Relaxed structures from a DFT study of one Sb atom on free-standing pristine monolayer 1T-ZrS2

They can include metastable forms and reference structures, such as a clean host or a free molecule. Learned potentials proposed many of the starting structures, and made any amorphous part.

A slab (S32SbZr16, net moment 1 μB), relaxed in r2SCAN+rVV10:
49
Lattice="14.7135 0 0 -7.3568 12.7423 0 0 0 17" pbc="T T F"
S 0.928 2.633 6.409
S 4.638 2.651 6.428
S 11.906 2.653 6.419
S -0.93 5.837 6.399
S 2.776 5.838 6.401
S 6.467 5.803 6.437
S 10.087 5.803 6.419
S -2.775 9.047 6.409
S 0.925 9.044 6.4
S 4.63 9.046 6.42
S 8.274 9.046 6.378
S -4.6 12.212 6.404
S 6.451 12.203 6.378
S -0.905 12.251 6.428
S 2.739 12.259 6.436
S 8.275 2.656 6.498
Zr 2.817 1.616 7.821
Zr 13.732 1.616 7.785
Zr 0.915 4.771 7.829
Zr 6.447 7.897 7.796
Zr 10.103 7.903 7.786
Zr -0.93 7.967 7.829
Zr 2.752 7.962 7.848
Zr -6.436 11.152 7.8
Zr -2.712 11.191 7.821
Zr 4.543 11.195 7.795
Zr -2.741 4.791 7.869
Zr 4.578 4.782 7.883
Zr 0.91 11.134 7.882
Zr 6.448 1.601 7.954
Zr 10.095 1.605 7.951
Zr 8.275 4.758 7.952
S 4.559 0.511 9.334
S 11.984 0.512 9.318
S -0.917 3.713 9.288
S 2.743 3.72 9.293
S -2.762 6.91 9.288
S 0.913 6.9 9.268
S 4.598 6.912 9.293
S 8.272 6.941 9.318
S -0.927 10.076 9.292
S 2.766 10.086 9.292
S 8.275 0.509 9.375
S 0.904 0.67 9.382
S 6.416 3.729 9.375
S 10.134 3.729 9.358
S -4.488 10.008 9.382
S 6.316 10.02 9.384
Sb 8.263 11.145 10.622

A slab (S32SbZr16, net moment 1 μB), relaxed in r2SCAN+rVV10:
49
Lattice="14.7135 0 0 -7.3568 12.7423 0 0 0 17" pbc="T T F"
S 0.946 2.66 6.378
S 4.65 2.686 6.397
S 8.22 2.687 6.397
S 11.924 2.661 6.378
S -0.922 5.835 6.416
S 2.781 5.827 6.429
S 6.435 5.778 6.397
S 10.089 5.827 6.43
S -2.767 9.03 6.417
S 0.923 9.03 6.416
S 4.606 9 6.376
S 8.264 9 6.377
S -4.581 12.235 6.378
S -0.922 12.24 6.43
S 2.738 12.235 6.377
S 6.435 12.212 6.453
Zr -0.922 1.709 7.699
Zr -6.339 11.093 7.699
Zr 4.496 11.093 7.698
Zr 2.905 1.68 7.779
Zr 9.965 1.679 7.779
Zr 6.435 7.793 7.777
Zr -0.922 7.965 7.83
Zr -2.776 4.809 7.867
Zr 0.932 4.809 7.866
Zr -4.582 7.937 7.867
Zr 2.738 7.937 7.865
Zr -2.728 11.149 7.867
Zr 0.884 11.149 7.866
Zr 6.435 1.594 7.951
Zr 4.596 4.779 7.951
Zr 8.274 4.779 7.951
S 4.551 0.534 9.327
S 8.32 0.533 9.327
S -0.922 3.669 9.288
S 2.736 3.678 9.327
S 10.135 3.677 9.327
S -2.759 6.904 9.322
S 0.916 6.904 9.321
S 4.62 6.942 9.326
S 8.249 6.942 9.327
S -4.642 10.113 9.288
S -0.921 10.086 9.322
S 2.799 10.113 9.287
S 0.895 0.519 9.38
S 11.975 0.519 9.379
S 6.435 3.718 9.398
S 6.434 10.115 9.379
Sb 6.435 12.212 10.624

A slab (S32SbZr16, net moment 1 μB), relaxed in r2SCAN+rVV10:
49
Lattice="14.7135 0 0 -7.3568 12.7423 0 0 0 17" pbc="T T F"
S 0.916 2.658 5.886
S 4.662 2.694 5.87
S 11.886 2.694 5.872
S -0.94 5.841 5.934
S 2.774 5.841 5.933
S -2.77 9.01 5.934
S 0.917 9.026 5.918
S 4.604 9.011 5.934
S 8.274 8.95 5.873
S -4.599 12.21 5.887
S -0.913 12.227 5.933
S 2.747 12.227 5.934
S 6.433 12.211 5.889
S 8.274 2.671 5.966
S 6.448 5.834 5.967
S 10.1 5.833 5.968
Zr 2.857 1.652 7.219
Zr 13.69 1.652 7.223
Zr 8.274 11.032 7.224
Zr 0.917 4.78 7.341
Zr -2.76 11.15 7.34
Zr 4.595 11.15 7.341
Zr 6.458 1.59 7.405
Zr 10.089 1.59 7.406
Zr -2.77 4.801 7.406
Zr 4.604 4.801 7.405
Zr 8.274 4.779 7.431
Zr -4.585 7.946 7.407
Zr 6.42 7.946 7.407
Zr -0.917 7.967 7.367
Zr 2.752 7.968 7.366
Zr 0.917 11.145 7.366
S 0.918 0.532 8.712
S 4.552 0.543 8.778
S 11.995 0.543 8.78
S -0.91 3.675 8.78
S 2.744 3.674 8.778
S 0.917 6.887 8.803
S -4.63 10.12 8.78
S -0.935 10.096 8.803
S 2.769 10.096 8.803
S 6.465 10.12 8.781
S 8.273 0.521 8.854
S 6.423 3.71 8.851
S 10.124 3.711 8.852
S -2.751 6.908 8.855
S 4.586 6.908 8.854
S 8.274 6.915 8.852
Sb 0.938 0.553 11.13
